Relaxed surfaces of KCaNb2O6 (Cmmm)

Miller indices refer to the conventional cell with roughly a = 8.0 Å, b = 8.1 Å, c = 4.1 Å. A slab's termination, or an adsorbate's site, needn't be the most stable one. Unless it was free, the lattice is the bulk crystal's, which may come from another functional.

A (110) slab (2 Ca, 2 K, 4 Nb and 12 O atoms), relaxed in RPBE with the first 8 atoms held:
20
Lattice="4.0434 0 0 0 5.7287 0 0 0 26.7941" pbc="T T F"
K 0 0 11.912
O 0 2.864 11.912
Nb 2.022 2.864 11.912
O 2.022 1.389 13.286
O 2.022 4.15 13.508
O 0 0.031 14.776
Nb 2.022 0.031 14.776
Ca 0 2.896 14.776
O 2.022 3.93 8.028
O 0 0.209 8.847
Nb 2.022 5.474 9.006
Ca 0 2.617 9.26
O 2.022 1.692 10.168
O 2.022 4.509 10.622
O 2.022 1.947 15.802
O 2.022 5.019 16.688
O 0 3.197 17.125
Nb 2.022 3.141 17.315
K 0 0.483 18.468
O 2.022 2.414 18.964

A (110) slab with O added as an adsorbate (4 Ca, 4 K, 8 Nb and 25 O atoms), relaxed in RPBE with the first 28 atoms held:
41
Lattice="4.0434 5.7287 0 -4.0434 5.7287 0 0 0 26.7941" pbc="T T F"
O -2.022 8.143 6.58
O 2.022 8.143 6.58
K 0 0.483 7.076
K 0 6.212 7.076
Nb -2.022 3.141 8.229
Nb 2.022 3.141 8.229
O 0 3.197 8.419
O 0 8.925 8.419
O -2.022 5.019 8.856
O 2.022 5.019 8.856
O -2.022 7.676 9.742
O 2.022 7.676 9.742
O 0 0.031 10.768
Ca 0 2.896 10.768
Nb -2.022 5.76 10.768
O 0 5.76 10.768
Nb 2.022 5.76 10.768
Ca 0 8.624 10.768
O -2.022 4.15 12.036
O 2.022 4.15 12.036
O -2.022 7.117 12.258
O 2.022 7.117 12.258
K 0 0 13.632
Nb -2.022 2.864 13.632
O 0 2.864 13.632
Nb 2.022 2.864 13.632
K 0 5.729 13.632
O 0 8.593 13.632
O 2.022 4.571 14.74
O -2.022 4.47 14.894
O -2.021 7.579 15.246
O 2.021 7.379 15.275
Nb 2.023 5.482 16.329
O 0.059 5.775 16.564
O 3.982 5.776 16.563
Nb -2.018 5.331 16.738
Ca 0.312 2.404 16.878
Ca -0.313 8.133 16.876
O 2.021 3.987 17.417
O -2.02 3.751 17.636
O -2.024 6.832 17.871

A (110) slab with O added as an adsorbate (4 Ca, 4 K, 8 Nb and 25 O atoms), relaxed in RPBE with the first 28 atoms held:
41
Lattice="4.0434 5.7287 0 -4.0434 5.7287 0 0 0 26.7941" pbc="T T F"
O -2.022 8.143 6.58
O 2.022 8.143 6.58
K 0 0.483 7.076
K 0 6.212 7.076
Nb -2.022 3.141 8.229
Nb 2.022 3.141 8.229
O 0 3.197 8.419
O 0 8.925 8.419
O -2.022 5.019 8.856
O 2.022 5.019 8.856
O -2.022 7.676 9.742
O 2.022 7.676 9.742
O 0 0.031 10.768
Ca 0 2.896 10.768
Nb -2.022 5.76 10.768
O 0 5.76 10.768
Nb 2.022 5.76 10.768
Ca 0 8.624 10.768
O -2.022 4.15 12.036
O 2.022 4.15 12.036
O -2.022 7.117 12.258
O 2.022 7.117 12.258
K 0 0 13.632
Nb -2.022 2.864 13.632
O 0 2.864 13.632
Nb 2.022 2.864 13.632
K 0 5.729 13.632
O 0 8.593 13.632
O 2.151 4.532 14.836
O 1.989 7.26 15.114
O -2.085 4.358 15.168
O -2.091 7.643 15.238
Ca 0.125 8.564 16.248
Nb 1.689 5.548 16.356
O -0.009 6.41 16.666
Nb -1.319 4.706 16.984
Ca 0.394 1.765 17.208
O 0.655 4.047 17.157
O 3.156 5.592 17.394
O -1.837 3.049 17.611
O -2.269 5.858 17.985

A (110) slab with CO added as an adsorbate (1 C, 4 Ca, 4 K, 8 Nb and 25 O atoms), relaxed in RPBE with the first 28 atoms held:
42
Lattice="4.0434 5.7287 0 -4.0434 5.7287 0 0 0 26.7941" pbc="T T F"
O -2.022 8.143 6.58
O 2.022 8.143 6.58
K 0 0.483 7.076
K 0 6.212 7.076
Nb -2.022 3.141 8.229
Nb 2.022 3.141 8.229
O 0 3.197 8.419
O 0 8.925 8.419
O -2.022 5.019 8.856
O 2.022 5.019 8.856
O -2.022 7.676 9.742
O 2.022 7.676 9.742
O 0 0.031 10.768
Ca 0 2.896 10.768
Nb -2.022 5.76 10.768
O 0 5.76 10.768
Nb 2.022 5.76 10.768
Ca 0 8.624 10.768
O -2.022 4.15 12.036
O 2.022 4.15 12.036
O -2.022 7.117 12.258
O 2.022 7.117 12.258
K 0 0 13.632
Nb -2.022 2.864 13.632
O 0 2.864 13.632
Nb 2.022 2.864 13.632
K 0 5.729 13.632
O 0 8.593 13.632
O -2.02 4.501 14.819
O 2.022 4.415 14.87
O -2.023 7.416 15.276
O 2.021 7.445 15.311
Ca 0.067 2.623 16.297
Ca -0.067 8.347 16.306
Nb -2.023 5.408 16.473
O 0.103 0.186 16.578
O -0.11 5.917 16.582
Nb 2.021 5.532 16.674
O -2.025 3.856 17.415
O 2.016 3.865 17.445
C 2.036 6.502 18.619
O 2.057 6.915 19.707

A (110) slab (4 Ca, 4 K, 8 Nb and 24 O atoms), relaxed in RPBE with the first 28 atoms held:
40
Lattice="4.0434 5.7287 0 -4.0434 5.7287 0 0 0 26.7941" pbc="T T F"
O -2.022 8.143 6.58
O 2.022 8.143 6.58
K 0 0.483 7.076
K 0 6.212 7.076
Nb -2.022 3.141 8.229
Nb 2.022 3.141 8.229
O 0 3.197 8.419
O 0 8.925 8.419
O -2.022 5.019 8.856
O 2.022 5.019 8.856
O -2.022 7.676 9.742
O 2.022 7.676 9.742
O 0 0.031 10.768
Ca 0 2.896 10.768
Nb -2.022 5.76 10.768
O 0 5.76 10.768
Nb 2.022 5.76 10.768
Ca 0 8.624 10.768
O -2.022 4.15 12.036
O 2.022 4.15 12.036
O -2.022 7.117 12.258
O 2.022 7.117 12.258
K 0 0 13.632
Nb -2.022 2.864 13.632
O 0 2.864 13.632
Nb 2.022 2.864 13.632
K 0 5.729 13.632
O 0 8.593 13.632
O -2.022 4.511 14.922
O 2.022 4.51 14.921
O -2.022 7.425 15.378
O 2.022 7.424 15.379
Ca 0 2.62 16.279
Ca 0 8.349 16.28
Nb -2.021 5.477 16.537
Nb 2.022 5.477 16.536
O 0 0.213 16.693
O 0 5.943 16.694
O -2.022 3.935 17.516
O 2.021 3.935 17.515

A (110) slab with N added as an adsorbate (4 Ca, 4 K, 1 N, 8 Nb and 24 O atoms), relaxed in RPBE with the first 28 atoms held:
41
Lattice="4.0434 5.7287 0 -4.0434 5.7287 0 0 0 26.7941" pbc="T T F"
O -2.022 8.143 6.58
O 2.022 8.143 6.58
K 0 0.483 7.076
K 0 6.212 7.076
Nb -2.022 3.141 8.229
Nb 2.022 3.141 8.229
O 0 3.197 8.419
O 0 8.925 8.419
O -2.022 5.019 8.856
O 2.022 5.019 8.856
O -2.022 7.676 9.742
O 2.022 7.676 9.742
O 0 0.031 10.768
Ca 0 2.896 10.768
Nb -2.022 5.76 10.768
O 0 5.76 10.768
Nb 2.022 5.76 10.768
Ca 0 8.624 10.768
O -2.022 4.15 12.036
O 2.022 4.15 12.036
O -2.022 7.117 12.258
O 2.022 7.117 12.258
K 0 0 13.632
Nb -2.022 2.864 13.632
O 0 2.864 13.632
Nb 2.022 2.864 13.632
K 0 5.729 13.632
O 0 8.593 13.632
O 2.021 4.386 14.732
O -2.023 4.549 14.726
O -2.023 7.324 15.132
O 2.023 7.525 15.183
Nb -2.022 5.541 16.299
O 0.124 0.219 16.594
O -0.125 5.952 16.594
Nb 2.021 5.584 16.862
Ca -0.241 2.552 17.194
Ca 0.24 8.282 17.205
O -2.02 4.058 17.422
O 2.023 3.849 17.629
N 2.024 6.885 18.088

A (110) slab with Cl added as an adsorbate (4 Ca, 1 Cl, 4 K, 8 Nb and 24 O atoms), relaxed in RPBE with the first 28 atoms held:
41
Lattice="4.0434 5.7287 0 -4.0434 5.7287 0 0 0 26.7941" pbc="T T F"
O -2.022 8.143 6.58
O 2.022 8.143 6.58
K 0 0.483 7.076
K 0 6.212 7.076
Nb -2.022 3.141 8.229
Nb 2.022 3.141 8.229
O 0 3.197 8.419
O 0 8.925 8.419
O -2.022 5.019 8.856
O 2.022 5.019 8.856
O -2.022 7.676 9.742
O 2.022 7.676 9.742
O 0 0.031 10.768
Ca 0 2.896 10.768
Nb -2.022 5.76 10.768
O 0 5.76 10.768
Nb 2.022 5.76 10.768
Ca 0 8.624 10.768
O -2.022 4.15 12.036
O 2.022 4.15 12.036
O -2.022 7.117 12.258
O 2.022 7.117 12.258
K 0 0 13.632
Nb -2.022 2.864 13.632
O 0 2.864 13.632
Nb 2.022 2.864 13.632
K 0 5.729 13.632
O 0 8.593 13.632
O -2.023 4.57 14.79
O 2.021 4.519 14.888
O 2.021 7.562 15.34
O -2.019 7.477 15.39
Nb -2.026 5.534 16.37
O -0.003 0.116 16.526
O 0.002 5.843 16.524
Ca -0.157 2.56 16.606
Nb 2.017 5.38 16.603
Ca 0.153 8.287 16.603
O -2.02 4.065 17.439
O 2.016 3.805 17.485
Cl 2.019 6.995 18.599

A (110) slab with Cl added as an adsorbate (4 Ca, 1 Cl, 4 K, 8 Nb and 24 O atoms), relaxed in RPBE with the first 28 atoms held:
41
Lattice="4.0434 5.7287 0 -4.0434 5.7287 0 0 0 26.7941" pbc="T T F"
O -2.022 3.93 6.778
O 2.022 3.93 6.778
O 0 0.209 7.597
O 0 5.938 7.597
Nb -2.022 5.474 7.756
Nb 2.022 5.474 7.756
Ca 0 2.617 8.01
Ca 0 8.346 8.01
O -2.022 7.421 8.918
O 2.022 7.421 8.918
O -2.022 4.509 9.372
O 2.022 4.509 9.372
K 0 0 10.662
Nb -2.022 2.864 10.662
O 0 2.864 10.662
Nb 2.022 2.864 10.662
K 0 5.729 10.662
O 0 8.593 10.662
O -2.022 7.117 12.036
O 2.022 7.117 12.036
O -2.022 4.15 12.258
O 2.022 4.15 12.258
O 0 0.031 13.526
Ca 0 2.896 13.526
Nb -2.022 5.76 13.526
O 0 5.76 13.526
Nb 2.022 5.76 13.526
Ca 0 8.624 13.526
O 2.037 7.58 14.54
O -2.051 7.555 14.631
O -2.014 4.669 15.051
O 1.995 4.782 15.234
O -0.033 3.074 16.044
O 0.013 8.692 15.955
Nb 2.105 3.051 16.153
Nb -1.956 2.789 16.259
K -0.152 5.865 16.981
O 2.073 7.156 17.409
O -2.014 8.344 17.883
Cl -2.166 4.276 18.506
K 0.129 1.11 18.919

A (110) slab with H added as an adsorbate (4 Ca, 1 H, 4 K, 8 Nb and 24 O atoms), relaxed in RPBE with the first 28 atoms held:
41
Lattice="4.0434 5.7287 0 -4.0434 5.7287 0 0 0 26.7941" pbc="T T F"
O -2.022 8.143 6.58
O 2.022 8.143 6.58
K 0 0.483 7.076
K 0 6.212 7.076
Nb -2.022 3.141 8.229
Nb 2.022 3.141 8.229
O 0 3.197 8.419
O 0 8.925 8.419
O -2.022 5.019 8.856
O 2.022 5.019 8.856
O -2.022 7.676 9.742
O 2.022 7.676 9.742
O 0 0.031 10.768
Ca 0 2.896 10.768
Nb -2.022 5.76 10.768
O 0 5.76 10.768
Nb 2.022 5.76 10.768
Ca 0 8.624 10.768
O -2.022 4.15 12.036
O 2.022 4.15 12.036
O -2.022 7.117 12.258
O 2.022 7.117 12.258
K 0 0 13.632
Nb -2.022 2.864 13.632
O 0 2.864 13.632
Nb 2.022 2.864 13.632
K 0 5.729 13.632
O 0 8.593 13.632
O -2.023 4.546 14.825
O 2.027 4.499 14.912
O 2.021 7.504 15.271
O -2.021 7.429 15.391
Nb -2.022 5.476 16.427
Ca 0.154 8.224 16.498
O 0.019 0.079 16.612
Ca -0.18 2.479 16.556
O -0.016 5.837 16.61
Nb 2.015 5.369 16.656
O -2.003 3.954 17.446
O 1.999 3.839 17.602
H 2.043 6.93 17.783

A (110) slab with H added as an adsorbate (4 Ca, 1 H, 4 K, 8 Nb and 24 O atoms), relaxed in RPBE with the first 28 atoms held:
41
Lattice="4.0434 5.7287 0 -4.0434 5.7287 0 0 0 26.7941" pbc="T T F"
O -2.022 3.93 6.778
O 2.022 3.93 6.778
O 0 0.209 7.597
O 0 5.938 7.597
Nb -2.022 5.474 7.756
Nb 2.022 5.474 7.756
Ca 0 2.617 8.01
Ca 0 8.346 8.01
O -2.022 7.421 8.918
O 2.022 7.421 8.918
O -2.022 4.509 9.372
O 2.022 4.509 9.372
K 0 0 10.662
Nb -2.022 2.864 10.662
O 0 2.864 10.662
Nb 2.022 2.864 10.662
K 0 5.729 10.662
O 0 8.593 10.662
O -2.022 7.117 12.036
O 2.022 7.117 12.036
O -2.022 4.15 12.258
O 2.022 4.15 12.258
O 0 0.031 13.526
Ca 0 2.896 13.526
Nb -2.022 5.76 13.526
O 0 5.76 13.526
Nb 2.022 5.76 13.526
Ca 0 8.624 13.526
O -2.008 7.568 14.534
O 2.026 7.554 14.621
O 2.006 4.666 15.035
O -1.995 4.773 15.258
O 0.021 3.031 16.045
O -0.017 8.748 16.005
Nb -2.106 2.994 16.147
Nb 1.946 2.825 16.309
K 0.113 5.828 17.045
O -2.033 7.28 17.565
H 2.034 4.189 17.654
O 2.018 8.077 17.82
K 3.829 5.989 17.963

A (110) slab with OH added as an adsorbate (4 Ca, 1 H, 4 K, 8 Nb and 25 O atoms), relaxed in RPBE with the first 28 atoms held:
42
Lattice="4.0434 5.7287 0 -4.0434 5.7287 0 0 0 26.7941" pbc="T T F"
O -2.022 8.143 6.58
O 2.022 8.143 6.58
K 0 0.483 7.076
K 0 6.212 7.076
Nb -2.022 3.141 8.229
Nb 2.022 3.141 8.229
O 0 3.197 8.419
O 0 8.925 8.419
O -2.022 5.019 8.856
O 2.022 5.019 8.856
O -2.022 7.676 9.742
O 2.022 7.676 9.742
O 0 0.031 10.768
Ca 0 2.896 10.768
Nb -2.022 5.76 10.768
O 0 5.76 10.768
Nb 2.022 5.76 10.768
Ca 0 8.624 10.768
O -2.022 4.15 12.036
O 2.022 4.15 12.036
O -2.022 7.117 12.258
O 2.022 7.117 12.258
K 0 0 13.632
Nb -2.022 2.864 13.632
O 0 2.864 13.632
Nb 2.022 2.864 13.632
K 0 5.729 13.632
O 0 8.593 13.632
O -2.023 4.553 14.816
O 2.023 4.507 14.921
O 2.023 7.541 15.313
O -2.02 7.471 15.415
Nb -2.024 5.546 16.375
O 0.008 0.111 16.549
O -0.007 5.843 16.544
Ca -0.217 2.54 16.623
Nb 2.018 5.401 16.622
Ca 0.213 8.268 16.609
O -2.016 4.114 17.513
O 2.015 3.884 17.599
O 2.022 7.074 17.972
H 2.02 6.881 18.921

A (110) slab with OH added as an adsorbate (4 Ca, 1 H, 4 K, 8 Nb and 25 O atoms), relaxed in RPBE with the first 28 atoms held:
42
Lattice="4.0434 5.7287 0 -4.0434 5.7287 0 0 0 26.7941" pbc="T T F"
O -2.022 8.143 6.58
O 2.022 8.143 6.58
K 0 0.483 7.076
K 0 6.212 7.076
Nb -2.022 3.141 8.229
Nb 2.022 3.141 8.229
O 0 3.197 8.419
O 0 8.925 8.419
O -2.022 5.019 8.856
O 2.022 5.019 8.856
O -2.022 7.676 9.742
O 2.022 7.676 9.742
O 0 0.031 10.768
Ca 0 2.896 10.768
Nb -2.022 5.76 10.768
O 0 5.76 10.768
Nb 2.022 5.76 10.768
Ca 0 8.624 10.768
O -2.022 4.15 12.036
O 2.022 4.15 12.036
O -2.022 7.117 12.258
O 2.022 7.117 12.258
K 0 0 13.632
Nb -2.022 2.864 13.632
O 0 2.864 13.632
Nb 2.022 2.864 13.632
K 0 5.729 13.632
O 0 8.593 13.632
O -2.012 4.542 14.833
O 2.026 4.488 14.945
O 2.006 7.534 15.302
O -1.996 7.427 15.36
Ca 0.018 8.335 16.27
Nb -2.051 5.508 16.411
O 0.02 0.029 16.531
O -0.004 5.934 16.631
Nb 1.961 5.393 16.672
Ca -0.278 2.499 16.773
O -1.969 4.046 17.505
O 1.867 3.824 17.561
O 2.349 6.871 18.125
H 1.721 7.151 18.805

A (110) slab with OH added as an adsorbate (4 Ca, 1 H, 4 K, 8 Nb and 25 O atoms), relaxed in RPBE with the first 28 atoms held:
42
Lattice="4.0434 5.7287 0 -4.0434 5.7287 0 0 0 26.7941" pbc="T T F"
O -2.022 8.143 6.58
O 2.022 8.143 6.58
K 0 0.483 7.076
K 0 6.212 7.076
Nb -2.022 3.141 8.229
Nb 2.022 3.141 8.229
O 0 3.197 8.419
O 0 8.925 8.419
O -2.022 5.019 8.856
O 2.022 5.019 8.856
O -2.022 7.676 9.742
O 2.022 7.676 9.742
O 0 0.031 10.768
Ca 0 2.896 10.768
Nb -2.022 5.76 10.768
O 0 5.76 10.768
Nb 2.022 5.76 10.768
Ca 0 8.624 10.768
O -2.022 4.15 12.036
O 2.022 4.15 12.036
O -2.022 7.117 12.258
O 2.022 7.117 12.258
K 0 0 13.632
Nb -2.022 2.864 13.632
O 0 2.864 13.632
Nb 2.022 2.864 13.632
K 0 5.729 13.632
O 0 8.593 13.632
O 2.022 4.527 14.832
O -2.022 4.493 14.961
O -2.022 7.494 15.273
O 2.022 7.428 15.366
Ca 0.035 2.523 16.382
Nb 2.022 5.432 16.445
Ca -0.035 8.252 16.382
O -0.056 0.106 16.581
O 0.056 5.834 16.581
Nb -2.022 5.451 16.692
O 2.022 3.918 17.473
O -2.022 3.864 17.557
O -2.022 6.905 18.085
H -2.022 7.853 18.308

A (110) slab with KNbO3 beyond the crystal's formula (2 Ca, 3 K, 5 Nb and 15 O atoms), relaxed in r2SCAN:
25
Lattice="3.9963 0 0 0 5.6277 0 0 0 30.0733" pbc="T T F"
O 1.998 3.315 8.242
K 0 5.189 8.76
Nb 1.998 2.588 9.861
O 0 2.554 10.13
O 1.998 0.685 10.282
O 1.998 3.815 11.339
O 0 0.013 12.224
Nb 1.998 0.054 12.197
Ca 0 3.112 12.483
O 1.998 1.69 13.334
O 1.998 4.443 13.791
K 0 0.07 15.037
O 0 2.884 15.037
Nb 1.998 2.884 15.037
O 1.998 1.326 16.282
O 1.998 4.078 16.739
Ca 0 2.657 17.59
O 0 0.128 17.849
Nb 1.998 0.087 17.877
O 1.998 1.953 18.734
O 1.998 5.084 19.791
O 0 3.214 19.943
Nb 1.998 3.18 20.212
K 0 0.579 21.313
O 1.998 2.453 21.831

A (110) slab with K2Nb2O8 beyond the crystal's formula (4 Ca, 6 K, 10 Nb and 32 O atoms), relaxed in r2SCAN:
52
Lattice="3.9963 0 0 0 11.2555 0 0 0 30.0733" pbc="T T F"
K 0 10.614 7.496
O 1.998 1.026 7.717
O 1.998 3.907 7.963
O 1.998 8.746 8.099
K 0 5.352 8.623
Nb 1.998 2.375 8.877
O 0 2.506 9.421
Nb 1.998 8.328 9.815
O 0 8.337 10.11
O 1.998 6.482 10.348
O 1.998 1.25 10.797
O 1.998 3.888 11.221
O 1.998 9.65 11.251
Ca 0 2.619 11.659
Nb 1.998 5.504 12.077
Nb 1.998 0.118 12.248
O 0 5.668 12.208
O 0 0.053 12.344
Ca 0 8.703 12.488
O 1.998 7.366 13.326
O 1.998 1.692 13.472
O 1.998 4.473 13.843
O 1.998 10.014 13.814
O 0 8.474 14.939
K 0 0.07 15.037
Nb 1.998 2.966 15.048
K 0 5.698 15.037
Nb 1.998 8.43 15.025
O 0 2.922 15.135
O 1.998 6.923 16.231
O 1.998 1.382 16.26
O 1.998 9.704 16.601
O 1.998 4.03 16.748
Ca 0 2.693 17.586
O 0 0.088 17.729
Nb 1.998 0.023 17.825
O 0 5.728 17.865
Nb 1.998 5.892 17.996
Ca 0 8.777 18.415
O 1.998 1.746 18.823
O 1.998 7.508 18.852
O 1.998 10.146 19.276
O 1.998 4.914 19.725
O 0 3.059 19.964
Nb 1.998 3.068 20.258
O 0 8.89 20.653
Nb 1.998 9.021 21.196
K 0 6.044 21.45
O 1.998 2.65 21.974
O 1.998 7.489 22.11
O 1.998 10.37 22.356
K 0 0.782 22.577

A (110) slab with K2O2 beyond the crystal's formula (4 Ca, 6 K, 8 Nb and 26 O atoms), relaxed in r2SCAN:
44
Lattice="3.9963 0 0 0 11.2555 0 0 0 29.392" pbc="T T F"
O 1.998 9.026 7.951
K 0 10.928 8.784
K 0 4.909 9.16
Nb 1.998 8.271 9.555
O 1.998 6.36 9.916
O 0 8.231 9.864
O 1.998 1.012 10.132
O 1.998 9.62 10.931
O 1.998 3.858 10.953
Nb 1.998 0.251 11.753
O 0 5.534 11.849
Nb 1.998 5.538 11.802
O 0 0.125 11.935
Ca 0 3.006 12.167
Ca 0 8.865 12.157
O 1.998 7.333 12.904
O 1.998 1.779 13.035
O 1.998 4.441 13.517
O 1.998 10.028 13.455
O 0 8.48 14.646
Nb 1.998 8.482 14.611
K 0 0.07 14.696
O 0 2.916 14.746
K 0 5.698 14.696
Nb 1.998 2.914 14.781
O 1.998 1.368 15.937
O 1.998 6.955 15.875
O 1.998 9.617 16.357
O 1.998 4.063 16.488
Ca 0 2.531 17.235
Ca 0 8.39 17.225
O 0 0.015 17.457
O 0 5.862 17.543
Nb 1.998 5.858 17.59
Nb 1.998 11.145 17.639
O 1.998 7.538 18.439
O 1.998 1.776 18.461
O 1.998 10.384 19.26
O 0 3.165 19.528
O 1.998 5.036 19.476
Nb 1.998 3.125 19.837
K 0 6.487 20.232
K 0 0.468 20.608
O 1.998 2.371 21.441

A (110) slab with Ca2Nb2O8 beyond the crystal's formula (6 Ca, 4 K, 10 Nb and 32 O atoms), relaxed in r2SCAN:
52
Lattice="3.9963 0 0 0 11.2555 0 0 0 29.8645" pbc="T T F"
O 1.998 6.777 7.86
O 1.998 9.653 8.24
O 1.998 3.723 8.311
Ca 0 7.872 8.374
Nb 1.998 5.366 9.093
O 0 0.276 9.176
O 0 5.547 9.304
Nb 1.998 11.054 9.384
Ca 0 2.756 9.503
O 1.998 1.676 10.42
O 1.998 7.267 10.568
O 1.998 4.366 10.911
O 1.998 10.095 10.939
O 0 2.81 12.069
Nb 1.998 2.827 12.118
K 0 5.641 12.056
Nb 1.998 8.346 12.052
K 0 0.011 12.175
O 0 8.497 12.29
O 1.998 1.284 13.357
O 1.998 6.926 13.407
O 1.998 3.997 13.765
O 1.998 9.647 13.82
Ca 0 8.48 14.794
O 0 0.035 14.932
Nb 1.998 0.035 14.932
O 0 5.663 14.932
Nb 1.998 5.663 14.932
Ca 0 2.846 15.07
O 1.998 1.679 16.044
O 1.998 7.329 16.099
O 1.998 4.4 16.457
O 1.998 10.042 16.507
O 0 2.829 17.574
K 0 0.059 17.689
Nb 1.998 8.498 17.747
Nb 1.998 2.98 17.812
K 0 5.685 17.809
O 0 8.516 17.795
O 1.998 1.231 18.926
O 1.998 6.96 18.954
O 1.998 4.059 19.296
O 1.998 9.649 19.445
Ca 0 8.569 20.362
Nb 1.998 0.272 20.481
O 0 5.779 20.56
O 0 11.05 20.688
Nb 1.998 5.96 20.771
Ca 0 3.453 21.491
O 1.998 1.673 21.625
O 1.998 7.602 21.554
O 1.998 4.549 22.004
